Relaxed structures: Fm-3m Ca(110) on Aem2 Bi2TeO5(100)

4 cells of Ca(110) on 2 of Bi2TeO5(100), with [001] along [001]; the film is strained by +4.6% and −1.1% in the plane and +0.3% along its normal. The learned potential PET-MAD placed the film on the substrate, for up to three pairs of terminations. DFT then relaxed up to 6 Å on each side of the interface, with the rest of the substrate held and the rest of the film rigid, and the same atoms of each slab alone.

The interface (Bi32Ca24O80Te16), relaxed in r2SCAN+rVV10:
152
Lattice="5.4944 0 0 0 16.4394 0 0 0 46.08" pbc="T T F"
O 1.599 2.393 6.726
O 1.614 5.812 6.728
O 4.346 10.613 6.726
O 4.361 14.032 6.728
Bi 0.242 4.11 7.31
Bi 2.99 12.329 7.31
Te 2.973 1.324 7.423
Te 2.977 6.899 7.421
Te 0.226 9.543 7.423
Te 0.23 15.119 7.421
O 4.063 2.601 8.264
O 4.079 5.635 8.267
O 1.316 10.82 8.264
O 1.332 13.855 8.267
O 2.12 7.555 8.948
O 4.867 15.774 8.948
O 2.122 0.672 8.955
O 4.869 8.892 8.955
O 0.898 4.103 9.247
O 3.645 12.323 9.247
Bi 2.832 4.109 10.286
Bi 0.085 12.329 10.286
Bi 0.23 1.394 10.411
Bi 0.229 6.827 10.412
Bi 2.977 9.614 10.411
Bi 2.976 15.047 10.412
O 1.771 2.643 11.463
O 1.771 5.577 11.463
O 4.518 10.863 11.463
O 4.518 13.796 11.463
O 1.351 0 11.673
O 4.098 0 11.673
O 1.351 8.22 11.673
O 4.098 8.22 11.673
O 4.518 2.643 11.882
O 4.518 5.577 11.882
O 1.771 10.863 11.882
O 1.771 13.796 11.882
Bi 2.979 1.397 12.935
Bi 2.979 6.823 12.935
Bi 0.232 9.617 12.935
Bi 0.232 15.043 12.935
Bi 0.078 4.11 13.061
Bi 2.825 12.329 13.061
O 3.633 4.11 14.082
O 0.886 12.329 14.082
O 4.872 0.735 14.404
O 4.872 7.485 14.404
O 2.125 8.954 14.404
O 2.125 15.705 14.404
O 1.323 2.611 15.084
O 1.323 5.608 15.084
O 4.07 10.831 15.084
O 4.07 13.828 15.084
Te 0.278 1.31 15.928
Te 0.278 6.91 15.928
Te 3.025 9.53 15.928
Te 3.025 15.129 15.928
Bi 2.903 4.11 16.011
Bi 0.156 12.329 16.011
O 4.426 2.386 16.676
O 4.426 5.833 16.676
O 1.679 10.606 16.676
O 1.679 14.053 16.676
O 1.679 2.386 18.191
O 1.679 5.833 18.191
O 4.426 10.606 18.191
O 4.426 14.053 18.191
Te 3.025 1.31 18.938
Bi 0.156 4.11 18.856
Te 3.025 6.91 18.938
Te 0.278 9.53 18.938
Bi 2.903 12.329 18.856
Te 0.278 15.129 18.938
O 4.07 2.611 19.782
O 4.07 5.608 19.782
O 1.323 10.831 19.782
O 1.323 13.828 19.782
O 2.125 0.735 20.463
O 2.125 7.485 20.463
O 4.872 8.954 20.463
O 4.872 15.705 20.463
O 0.886 4.11 20.785
O 3.633 12.329 20.785
Bi 2.825 4.11 21.806
Bi 0.078 12.329 21.806
Bi 0.232 1.397 21.931
Bi 0.232 6.823 21.931
Bi 2.979 9.617 21.931
Bi 2.979 15.043 21.931
O 1.771 2.643 22.984
O 1.771 5.577 22.984
O 4.518 10.863 22.984
O 4.518 13.796 22.984
O 1.351 0 23.194
O 4.098 0 23.194
O 1.351 8.22 23.194
O 4.098 8.22 23.194
O 4.364 5.453 23.272
O 1.778 10.86 23.362
O 1.758 13.712 23.354
O 4.517 2.639 23.459
Bi 2.967 1.503 24.387
Bi 3.005 6.782 24.443
Bi 0.203 9.658 24.406
Bi 0.188 15.03 24.367
Bi 2.734 12.27 24.643
Bi 5.294 4.297 24.861
O 0.809 11.898 25.57
O 4.745 6.242 25.749
O 3.413 10.082 25.922
O 3.438 3.767 25.98
O 4.173 16.007 26.004
O 1.85 14.481 26.401
Bi 1.919 2.607 27.426
Te 3.209 15.315 27.426
Bi 0.714 12.693 27.559
Ca 4.139 5.375 27.704
Te 3.653 9.535 27.685
O 4.149 13.576 27.672
Te 1.368 7.472 27.878
O 0.359 3.927 28.258
O 5.001 10.878 28.423
O 2.402 10.719 28.547
Te 0.63 0.035 29.352
Ca 3.592 12.331 29.627
Ca 4.419 2.926 29.798
Ca 1.412 5.118 29.889
Ca 0.879 9.791 29.864
O 3.58 4.96 30.081
Ca 3.476 16.035 30.586
O 3.248 13.912 31.248
O 0.4 3.827 31.41
Ca 1.042 13.927 31.37
O 3.497 1.596 31.525
Ca 1.321 1.938 31.76
Ca 4.282 5.089 32.168
Ca 3.841 9.44 33.154
Ca 3.743 13.463 33.341
Ca 3.941 1.194 33.588
Ca 1.091 3.327 35.21
Ca 1.091 7.437 35.21
Ca 1.091 11.547 35.21
Ca 1.091 15.657 35.21
Ca 3.837 1.271 37.153
Ca 3.837 5.381 37.153
Ca 3.837 9.491 37.153
Ca 3.837 13.601 37.153
Ca 1.091 3.325 39.039
Ca 1.091 7.435 39.039
Ca 1.091 11.545 39.039
Ca 1.091 15.655 39.039

The strained slab of Fm-3m Ca(110) alone (Ca24), relaxed in r2SCAN+rVV10:
24
Lattice="5.4944 0 0 0 16.4394 0 0 0 23.04" pbc="T T F"
Ca 4.128 3.508 6.714
Ca 4.123 7.617 6.716
Ca 4.126 11.724 6.715
Ca 4.127 15.835 6.716
Ca 1.379 1.447 8.589
Ca 1.375 5.561 8.591
Ca 1.377 9.664 8.59
Ca 1.376 13.774 8.591
Ca 4.125 3.492 10.52
Ca 4.125 7.601 10.52
Ca 4.124 11.711 10.521
Ca 4.126 15.819 10.52
Ca 1.379 1.43 12.498
Ca 1.379 5.54 12.498
Ca 1.379 9.65 12.498
Ca 1.379 13.76 12.498
Ca 4.125 3.484 14.441
Ca 4.125 7.593 14.441
Ca 4.125 11.703 14.441
Ca 4.125 15.813 14.441
Ca 1.378 1.428 16.326
Ca 1.378 5.538 16.326
Ca 1.378 9.648 16.326
Ca 1.378 13.757 16.326
